Relaxed structures: Fm-3m Na2Se(111) on R-3m CdCN2(11-20)

6 cells of Na2Se(111) on 4 of CdCN2(11-20), with [01-1] along [4-40-1]; the film is strained by +2.1% and −1.1% in the plane and −0.2% along its normal. The learned potential PET-MAD placed the film on the substrate, for up to three pairs of terminations. DFT then relaxed up to 6 Å on each side of the interface, with the rest of the substrate held and the rest of the film rigid, and the same atoms of each slab alone.

The interface (44 C, 44 Cd, 88 N, 60 Na and 30 Se atoms), relaxed in r2SCAN+rVV10:
266
Lattice="-7.6398 5.6427 0 -5.8108 -11.2854 0 0 0 50.4" pbc="T T F"
N -5.369 -9.161 6.624
N -8.612 -7.772 6.623
N -7.736 -3.518 6.624
N -2.464 -3.518 6.624
C -11.993 -2.824 6.613
C -6.721 -2.825 6.613
N -10.979 -2.129 6.623
N -5.707 -2.129 6.623
N -4.831 2.125 6.624
C -9.088 2.818 6.613
C -3.815 2.818 6.613
N -8.074 3.514 6.623
Cd -13.444 -5.644 6.824
Cd -8.171 -5.644 6.824
Cd -10.538 -0.002 6.824
Cd -5.266 -0.002 6.824
Cd -6.991 -8.463 8.243
Cd -9.358 -2.82 8.243
Cd -4.085 -2.82 8.243
Cd -6.453 2.823 8.243
N -11.89 -6.209 8.445
N -6.617 -6.209 8.445
C -10.807 -5.642 8.428
C -5.534 -5.642 8.428
N -9.725 -5.072 8.438
N -4.452 -5.072 8.438
N -8.984 -0.567 8.445
N -3.712 -0.567 8.445
C -7.901 0.001 8.428
C -2.629 0.001 8.428
N -6.819 0.571 8.438
N -1.547 0.571 8.438
N -5.485 -8.956 10.115
C -4.358 -8.464 10.12
N -8.506 -7.97 10.115
N -7.852 -3.313 10.115
N -2.579 -3.313 10.115
C -6.726 -2.821 10.12
C -1.453 -2.821 10.12
N -10.873 -2.328 10.115
N -5.6 -2.328 10.115
N -4.946 2.33 10.115
C -3.82 2.821 10.12
N -7.967 3.315 10.115
Cd -13.448 -5.642 10.171
Cd -8.176 -5.642 10.171
Cd -10.543 0 10.171
Cd -5.27 0 10.171
Cd -6.994 -8.464 11.886
N -11.948 -6.119 11.886
N -6.676 -6.119 11.886
C -10.814 -5.643 11.886
C -5.542 -5.643 11.886
N -9.68 -5.167 11.886
N -4.408 -5.167 11.886
Cd -9.362 -2.821 11.886
Cd -4.089 -2.821 11.886
N -9.043 -0.476 11.886
N -3.77 -0.476 11.886
C -7.909 0 11.886
C -2.636 0 11.886
N -6.775 0.476 11.886
N -1.502 0.476 11.886
Cd -6.456 2.821 11.886
N -5.492 -8.94 13.653
C -4.358 -8.464 13.653
N -8.496 -7.988 13.653
Cd -8.178 -5.643 13.653
Cd -2.905 -5.643 13.653
N -7.859 -3.297 13.653
N -2.587 -3.297 13.653
C -6.725 -2.821 13.653
C -1.453 -2.821 13.653
N -10.864 -2.345 13.653
N -5.591 -2.345 13.653
Cd -5.273 0 13.653
Cd 0 0 13.653
N -4.954 2.346 13.653
C -3.82 2.821 13.653
N -7.958 3.297 13.653
Cd -6.994 -8.464 15.419
N -11.948 -6.119 15.419
N -6.676 -6.119 15.419
C -10.814 -5.643 15.419
C -5.542 -5.643 15.419
N -9.68 -5.167 15.419
N -4.408 -5.167 15.419
Cd -9.362 -2.821 15.419
Cd -4.089 -2.821 15.419
N -9.043 -0.476 15.419
N -3.77 -0.476 15.419
C -7.909 0 15.419
C -2.636 0 15.419
N -6.775 0.476 15.419
N -1.502 0.476 15.419
Cd -6.456 2.821 15.419
N -5.492 -8.94 17.185
C -4.358 -8.464 17.185
N -8.496 -7.988 17.185
Cd -8.178 -5.643 17.185
Cd -2.905 -5.643 17.185
N -7.859 -3.297 17.185
N -2.587 -3.297 17.185
C -6.725 -2.821 17.185
C -1.453 -2.821 17.185
N -10.864 -2.346 17.185
N -5.591 -2.346 17.185
Cd -5.273 0 17.185
Cd 0 0 17.185
N -4.954 2.346 17.185
C -3.82 2.821 17.185
N -7.958 3.297 17.185
Cd -6.994 -8.464 18.952
N -11.948 -6.119 18.952
N -6.676 -6.119 18.952
C -10.814 -5.643 18.952
C -5.542 -5.643 18.952
N -9.68 -5.167 18.952
N -4.407 -5.167 18.952
Cd -9.362 -2.821 18.952
Cd -4.089 -2.821 18.952
N -9.043 -0.476 18.952
N -3.77 -0.476 18.952
C -7.909 0 18.952
C -2.636 0 18.952
N -6.775 0.476 18.952
N -1.502 0.476 18.952
Cd -6.456 2.821 18.952
N -8.544 -7.927 20.592
Cd -7.614 5.618 20.641
N -5.452 -8.945 20.652
C -9.664 -8.431 20.666
Cd -2.918 -5.661 20.745
Cd -8.183 -5.62 20.736
N -7.87 -3.288 20.732
N -2.581 -3.343 20.708
C -11.966 -2.816 20.701
C -6.731 -2.82 20.718
N -5.6 -2.347 20.706
Cd -5.305 0.022 20.681
N -4.972 2.357 20.745
C -9.092 2.788 20.729
N -10.834 -2.34 20.752
N -7.966 3.275 20.752
Cd -7.012 -8.442 22.33
C -2.658 0.004 22.335
N -1.544 0.507 22.276
N -11.883 -6.134 22.408
N -3.775 -0.496 22.388
N -6.893 0.508 22.429
N -6.671 -6.13 22.529
C -10.754 -5.663 22.507
Cd -4.067 -2.828 22.479
C -8.013 0.024 22.542
C -5.551 -5.636 22.555
N -9.627 -5.191 22.616
N -4.424 -5.145 22.582
Cd -9.31 -2.837 22.551
Cd -6.532 2.847 22.598
N -9.135 -0.465 22.66
N -8.701 -8.068 23.776
Cd -5.819 -11.08 23.943
C -3.927 2.615 23.932
N -5.464 -8.944 24.012
C -11.961 -2.841 24.078
N -5.65 -2.225 24.146
Cd -5.318 -0.079 24.063
N -7.733 -3.53 24.172
N -2.483 -3.217 24.18
C -6.712 -2.867 24.174
C -1.466 -2.54 24.225
N -10.864 -2.323 24.235
N -5.013 2.061 24.18
Cd -8.137 -5.898 24.344
N -8.042 3.735 24.283
Cd -3.011 -5.562 24.351
Na -9.436 -3.496 25.904
Na -4.213 -2.602 25.981
Na -5.407 -7.527 26.182
Na -4.069 2.208 26.429
Na -8.251 0.388 26.53
Na -7.785 4.682 26.629
Se -8.092 -6.672 26.958
Se -3.56 -5.246 26.987
Se -2.915 -0.348 27.273
Se -11.972 -4.202 27.394
Se -7.449 -2.087 27.477
Se -6.665 2.402 27.626
Na -6.411 -4.606 28.054
Na -7.034 -9.486 28.246
Na -10.777 -6.564 28.281
Na -1.849 -2.893 28.362
Na -10.194 -2.009 28.378
Na -5.607 -0.14 28.36
Na -8.053 -6.861 30.243
Na -2.933 -0.318 30.245
Na -3.617 -5.054 30.277
Na -11.921 -4.118 30.266
Na -7.413 -2.185 30.288
Na -6.722 2.481 30.376
Se -7.018 -9.431 31.247
Se -10.838 -6.609 31.247
Se -6.354 -4.729 31.247
Se -1.871 -2.848 31.247
Se -10.174 -1.907 31.247
Se -5.691 -0.026 31.247
Na -5.297 -7.249 32.213
Na -9.117 -4.427 32.213
Na -4.633 -2.547 32.213
Na -8.453 0.275 32.213
Na -3.97 2.156 32.213
Na -7.79 4.977 32.213
Na -7.021 -9.421 34.16
Na -10.841 -6.6 34.16
Na -6.358 -4.719 34.16
Na -1.874 -2.838 34.16
Na -10.178 -1.898 34.16
Na -5.694 -0.017 34.16
Se -5.302 -7.236 35.128
Se -9.122 -4.415 35.128
Se -4.639 -2.534 35.128
Se -8.459 0.287 35.128
Se -3.975 2.168 35.128
Se -7.795 4.989 35.128
Na -8.065 -6.935 36.095
Na -3.581 -5.054 36.095
Na -11.885 -4.114 36.095
Na -7.401 -2.233 36.095
Na -2.918 -0.352 36.095
Na -6.738 2.469 36.095
Na -5.306 -7.227 38.041
Na -9.125 -4.405 38.041
Na -4.642 -2.524 38.041
Na -8.462 0.297 38.041
Na -3.978 2.178 38.041
Na -7.798 4.999 38.041
Se -8.07 -6.923 39.01
Se -3.587 -5.042 39.01
Se -11.89 -4.102 39.01
Se -7.406 -2.221 39.01
Se -2.923 -0.34 39.01
Se -6.743 2.482 39.01
Na -7.018 -9.448 39.978
Na -10.838 -6.626 39.978
Na -6.354 -4.745 39.978
Na -1.871 -2.865 39.978
Na -10.174 -1.924 39.978
Na -5.691 -0.043 39.978
Na -8.065 -6.907 41.905
Na -3.582 -5.026 41.905
Na -11.885 -4.086 41.905
Na -7.402 -2.205 41.905
Na -2.918 -0.324 41.905
Na -6.738 2.497 41.905
Se -7.015 -9.429 42.923
Se -10.835 -6.608 42.923
Se -6.351 -4.727 42.923
Se -1.868 -2.846 42.923
Se -10.171 -1.906 42.923
Se -5.688 -0.025 42.923
Na -5.297 -7.243 43.782
Na -9.117 -4.422 43.782
Na -4.633 -2.541 43.782
Na -8.453 0.28 43.782
Na -3.969 2.161 43.782
Na -7.789 4.982 43.782

The strained slab of Fm-3m Na2Se(111) alone (60 Na and 30 Se atoms), relaxed in r2SCAN+rVV10:
90
Lattice="-7.6398 5.6427 0 -5.8108 -11.2854 0 0 0 30.72" pbc="T T F"
Na -5.307 -7.215 6.722
Na -9.128 -4.394 6.716
Na -4.641 -2.511 6.712
Na -8.463 0.312 6.714
Na -3.978 2.189 6.719
Na -7.8 5.011 6.72
Se -8.069 -6.91 7.571
Se -3.587 -5.027 7.569
Se -11.889 -4.088 7.572
Se -7.407 -2.206 7.564
Se -2.921 -0.329 7.569
Se -6.739 2.495 7.57
Na -7.018 -9.431 8.579
Na -10.835 -6.606 8.579
Na -6.352 -4.723 8.576
Na -1.868 -2.848 8.578
Na -10.17 -1.902 8.577
Na -5.688 -0.024 8.578
Na -8.078 -6.892 10.501
Na -3.593 -5.009 10.501
Na -11.899 -4.067 10.501
Na -7.416 -2.189 10.498
Na -2.93 -0.306 10.499
Na -6.75 2.515 10.5
Se -7.019 -9.412 11.472
Se -10.839 -6.591 11.472
Se -6.356 -4.71 11.472
Se -1.872 -2.829 11.472
Se -10.175 -1.889 11.472
Se -5.692 -0.008 11.472
Na -5.298 -7.23 12.439
Na -9.118 -4.409 12.439
Na -4.635 -2.528 12.439
Na -8.455 0.293 12.439
Na -3.971 2.174 12.439
Na -7.791 4.995 12.439
Na -7.022 -9.403 14.385
Na -10.842 -6.581 14.385
Na -6.359 -4.7 14.385
Na -1.875 -2.82 14.385
Na -10.179 -1.879 14.385
Na -5.695 0.002 14.385
Se -5.303 -7.218 15.354
Se -9.123 -4.397 15.354
Se -4.64 -2.516 15.354
Se -8.46 0.306 15.354
Se -3.976 2.187 15.354
Se -7.796 5.008 15.354
Na -8.066 -6.917 16.32
Na -3.583 -5.036 16.32
Na -11.886 -4.096 16.32
Na -7.402 -2.215 16.32
Na -2.919 -0.334 16.32
Na -6.739 2.488 16.32
Na -5.307 -7.208 18.267
Na -9.127 -4.387 18.267
Na -4.643 -2.506 18.267
Na -8.463 0.315 18.267
Na -3.979 2.196 18.267
Na -7.799 5.018 18.267
Se -8.071 -6.904 19.235
Se -3.588 -5.024 19.235
Se -11.891 -4.083 19.235
Se -7.408 -2.202 19.235
Se -2.924 -0.321 19.235
Se -6.744 2.5 19.235
Na -7.019 -9.429 20.203
Na -10.839 -6.608 20.203
Na -6.355 -4.727 20.203
Na -1.872 -2.846 20.203
Na -10.175 -1.906 20.203
Na -5.692 -0.025 20.203
Na -8.066 -6.889 22.13
Na -3.583 -5.008 22.13
Na -11.886 -4.067 22.13
Na -7.403 -2.186 22.13
Na -2.919 -0.306 22.13
Na -6.739 2.516 22.13
Se -7.016 -9.411 23.149
Se -10.836 -6.59 23.149
Se -6.353 -4.709 23.149
Se -1.869 -2.828 23.149
Se -10.173 -1.887 23.149
Se -5.689 -0.006 23.149
Na -5.298 -7.225 24.008
Na -9.118 -4.404 24.008
Na -4.634 -2.523 24.008
Na -8.454 0.299 24.008
Na -3.971 2.179 24.008
Na -7.79 5.001 24.008
